Relaxed surfaces of BiCs2Te2I (P-3m1)

Miller indices refer to the conventional cell with roughly a = 4.6 Å, c = 14.2 Å. A slab's termination, or an adsorbate's site, needn't be the most stable one. Unless it was free, the lattice is the bulk crystal's, which may come from another functional.

A (01-12) slab (5 Bi, 10 Cs, 5 I and 10 Te atoms), relaxed in r2SCAN+rVV10 with the first 6 atoms held:
30
Lattice="4.6883 0 0 0 16.0931 0 0 0 31.0347" pbc="T T F"
Te 0 16.001 15.201
Cs 2.344 13.004 15.385
Bi 2.344 2.049 15.517
I 0 10.095 15.517
Cs 2.344 7.187 15.649
Te 0 4.189 15.834
Cs 2.344 8.778 8.128
I 0 5.808 8.202
Cs 2.344 2.883 8.302
Te 0 11.886 8.331
Te 0 0.04 8.917
Bi 2.344 13.869 8.891
Te 2.344 13.943 11.825
I 2.344 8.002 11.881
Cs 0 10.899 11.898
Bi 0 0.097 11.977
Cs 0 5.121 11.967
Te 2.344 2.163 12.288
Te 2.344 1.935 18.747
Bi 0 4.001 19.058
Cs 0 9.291 19.136
Cs 0 15.07 19.068
Te 2.344 6.248 19.21
I 2.344 12.188 19.153
Te 0 4.057 22.118
Bi 2.344 6.321 22.143
Cs 2.344 1.215 22.733
Te 0 8.305 22.703
I 0 14.382 22.832
Cs 2.344 11.412 22.907

A (01-11) slab (8 Bi, 16 Cs, 8 I and 16 Te atoms), relaxed in r2SCAN+rVV10 with the first 22 atoms held:
48
Lattice="9.3766 0 0 -2.3441 14.4753 0 0 0 31.9687" pbc="T T F"
Cs 0 10.661 12.663
Cs 4.688 10.661 12.663
Te 2.344 13.614 13.21
Te 7.032 13.614 13.21
Bi 2.344 1.139 14.036
Bi 7.032 1.139 14.036
Te 0 3.139 14.861
Te 4.688 3.139 14.861
Cs 2.344 6.092 15.408
Cs 7.032 6.092 15.408
I 0 8.946 15.984
I 4.688 8.946 15.984
Cs 2.344 11.8 16.56
Cs 7.032 11.8 16.56
Te 2.344 0.277 17.107
Te 7.032 0.277 17.107
Bi 0 2.278 17.933
Bi 4.688 2.278 17.933
Te 2.344 4.278 18.758
Te 7.032 4.278 18.758
Cs 0 7.231 19.305
Cs 4.688 7.231 19.305
I -0.011 7.078 7.51
Cs 2.308 9.736 8.45
Cs 7.071 9.754 8.458
Te 0.011 12.549 9.439
Te 4.679 12.54 9.442
Bi 2.349 14.382 10.392
Bi 7.026 14.375 10.391
Cs -0.001 5.026 10.629
Te 2.322 2.021 11.09
Te 7.054 2.02 11.067
Cs 4.691 4.871 11.287
I 2.361 7.795 11.83
I 7.016 7.797 11.831
I 2.327 10.097 20.138
I 7.049 10.094 20.137
Cs -0.003 13.021 20.682
Te -0.021 1.396 20.901
Te 4.71 1.395 20.879
Cs 4.69 12.866 21.34
Bi 2.339 3.509 21.576
Bi 7.039 3.517 21.578
Te 4.678 5.343 22.529
Te 0.009 5.352 22.527
Cs 6.994 8.138 23.511
Cs 2.38 8.156 23.519
I 4.7 10.814 24.459

A (01-13) slab (10 Bi, 20 Cs, 10 I and 20 Te atoms), relaxed in r2SCAN+rVV10 with the first 26 atoms held:
60
Lattice="9.3766 0 0 -2.3441 18.4774 0 0 0 31.6454" pbc="T T F"
Cs 0 5.07 12.606
Cs 4.688 5.07 12.606
Te 2.344 2.162 13.356
Te 7.032 2.162 13.356
Bi 0 0 13.451
Bi 4.688 0 13.451
Te 0 16.316 13.546
Te 4.688 16.316 13.546
Cs 2.344 13.407 14.296
Cs 7.032 13.407 14.296
I 0 10.577 14.978
I 4.688 10.577 14.978
Cs 2.344 7.747 15.659
Cs 7.032 7.747 15.659
Te 0 4.838 16.409
Te 4.688 4.838 16.409
Bi 2.344 2.677 16.504
Bi 7.032 2.677 16.504
Te 0 0.515 16.599
Te 4.688 0.515 16.599
Cs 0 16.084 17.349
Cs 4.688 16.084 17.349
I 2.344 13.253 18.031
I 7.032 13.253 18.031
Cs 0 10.423 18.712
Cs 4.688 10.423 18.712
Cs 2.348 7.371 8.106
I -0.071 4.874 8.808
I 4.762 4.87 8.809
Cs 7.036 2.062 9.265
Cs 2.343 2.136 9.358
Te 2.338 17.923 10.415
Te 7.038 17.917 10.415
Te 2.346 13.639 10.57
Te 7.029 13.67 10.569
Bi -0.002 15.722 10.688
Bi 4.678 15.716 10.689
Cs -0.059 10.714 11.204
Cs 4.747 10.713 11.203
I 2.344 7.925 11.792
I 7.033 7.881 11.895
Te 7.033 7.461 19.343
Te 2.344 7.472 19.351
Bi 0.013 5.246 19.647
Bi 4.676 5.247 19.648
Te 7.032 3.146 19.734
Te 2.345 3.176 19.694
Cs 0.054 0.344 20.408
Cs 4.635 0.34 20.408
I -0.003 16.027 21.237
I 4.692 16.128 21.305
Cs 2.361 13.166 21.901
Cs 7.016 13.16 21.889
Bi 7.034 7.961 22.222
Bi 2.342 8.144 22.224
Te 0.009 10.133 22.395
Te 4.681 10.126 22.396
Te 0.026 5.833 22.622
Te 4.665 5.834 22.622
Cs 7.032 3.294 23.561

A (10-10) slab (8 Bi, 16 Cs, 8 I and 16 Te atoms), relaxed in r2SCAN+rVV10 with the first 20 atoms held:
48
Lattice="9.3766 0 0 0 13.8942 0 0 0 32.6207" pbc="T T F"
Te 0 1.688 13.604
Te 4.688 1.688 13.604
Cs 0 9.525 13.604
Cs 4.688 9.525 13.604
Cs 2.344 4.37 14.957
Cs 7.032 4.37 14.957
Te 2.344 12.206 14.957
Te 7.032 12.206 14.957
Bi 0 0 16.31
Bi 4.688 0 16.31
I 0 6.947 16.31
I 4.688 6.947 16.31
Te 2.344 1.688 17.664
Te 7.032 1.688 17.664
Cs 2.344 9.525 17.664
Cs 7.032 9.525 17.664
Cs 0 4.37 19.017
Cs 4.688 4.37 19.017
Te 0 12.206 19.017
Te 4.688 12.206 19.017
I 0 7.508 7.641
Bi 0 0.272 8.858
Cs 2.396 9.754 9.214
Cs 6.981 9.754 9.214
Te 2.321 1.693 9.684
Te 7.056 1.693 9.684
Cs 0 4.69 10.15
Cs 4.688 4.373 10.641
Te 4.688 12.148 11.032
Te 0 12.154 10.986
I 2.379 7.04 11.955
I 6.998 7.04 11.955
Bi 2.463 13.881 12.326
Bi 6.914 13.881 12.326
Bi 2.226 0.013 20.295
Bi 7.151 0.013 20.295
I 2.309 6.854 20.666
I 7.067 6.854 20.666
Te 0 1.746 21.588
Te 4.688 1.74 21.634
Cs 0 9.521 21.98
Cs 4.688 9.204 22.471
Te 2.367 12.201 22.936
Te 7.009 12.201 22.936
Cs 2.293 4.14 23.407
Cs 7.084 4.14 23.407
Bi 4.688 13.623 23.762
I 4.688 6.386 24.979
